Relaxed structures: P-3m1 BaMg2Sb2(0001) on P3221 SiO2(01-11)

5 cells of BaMg2Sb2(0001) on 3 of SiO2(01-11), with [11-20] along [2-1-10]; the film is strained by +2.1% and −0.8% in the plane and −0.3% along its normal. The learned potential PET-MAD placed the film on the substrate, for up to three pairs of terminations. DFT then relaxed up to 6 Å on each side of the interface, with the rest of the substrate held and the rest of the film rigid, and the same atoms of each slab alone.

The strained slab of P-3m1 BaMg2Sb2(0001) alone (15 Ba, 30 Mg and 30 Sb atoms), relaxed in r2SCAN+rVV10:
75
Lattice="4.874 0 0 -2.437 20.5212 0 0 0 35.84" pbc="T T F"
Mg 2.425 2.797 6.994
Mg -0.013 6.9 6.993
Mg 2.426 11.005 6.994
Mg -0.012 15.109 6.994
Mg 2.427 19.213 6.994
Sb -0.009 1.447 7.513
Sb 2.427 5.551 7.511
Sb -0.008 9.655 7.513
Sb 2.428 13.759 7.512
Sb -0.009 17.864 7.511
Ba 2.429 0.076 9.806
Ba -0.01 4.181 9.808
Ba 2.425 8.285 9.808
Ba -0.01 12.389 9.806
Ba 2.425 16.493 9.809
Sb 2.429 2.833 11.977
Sb -0.008 6.937 11.977
Sb 2.429 11.041 11.977
Sb -0.008 15.146 11.977
Sb 2.429 19.25 11.977
Mg -0.009 1.48 12.85
Mg 2.428 5.584 12.85
Mg -0.009 9.688 12.85
Mg 2.428 13.792 12.85
Mg -0.009 17.897 12.85
Mg 2.43 2.818 14.869
Mg -0.007 6.923 14.869
Mg 2.43 11.027 14.869
Mg -0.007 15.131 14.869
Mg 2.43 19.235 14.869
Sb -0.01 1.464 15.742
Sb 2.427 5.568 15.742
Sb -0.01 9.672 15.742
Sb 2.427 13.776 15.742
Sb -0.01 17.881 15.742
Ba 2.428 0.097 17.921
Ba -0.009 4.201 17.921
Ba 2.428 8.305 17.921
Ba -0.009 12.41 17.921
Ba 2.428 16.514 17.921
Sb 2.429 2.833 20.099
Sb -0.008 6.937 20.099
Sb 2.429 11.041 20.099
Sb -0.008 15.146 20.099
Sb 2.429 19.25 20.099
Mg -0.009 1.48 20.973
Mg 2.428 5.584 20.973
Mg -0.009 9.688 20.973
Mg 2.428 13.792 20.973
Mg -0.009 17.897 20.973
Mg 2.43 2.818 22.992
Mg -0.007 6.923 22.992
Mg 2.43 11.027 22.992
Mg -0.007 15.131 22.992
Mg 2.43 19.235 22.992
Sb -0.01 1.464 23.864
Sb 2.427 5.568 23.864
Sb -0.01 9.672 23.864
Sb 2.427 13.776 23.864
Sb -0.01 17.881 23.864
Ba 2.429 0.11 26.035
Ba -0.008 4.215 26.035
Ba 2.429 8.319 26.035
Ba -0.008 12.423 26.035
Ba 2.429 16.527 26.035
Sb 2.426 2.849 28.331
Sb -0.011 6.953 28.331
Sb 2.426 11.058 28.331
Sb -0.011 15.162 28.331
Sb 2.426 19.266 28.331
Mg -0.014 1.499 28.847
Mg 2.423 5.603 28.847
Mg -0.014 9.707 28.847
Mg 2.423 13.812 28.847
Mg -0.014 17.916 28.847
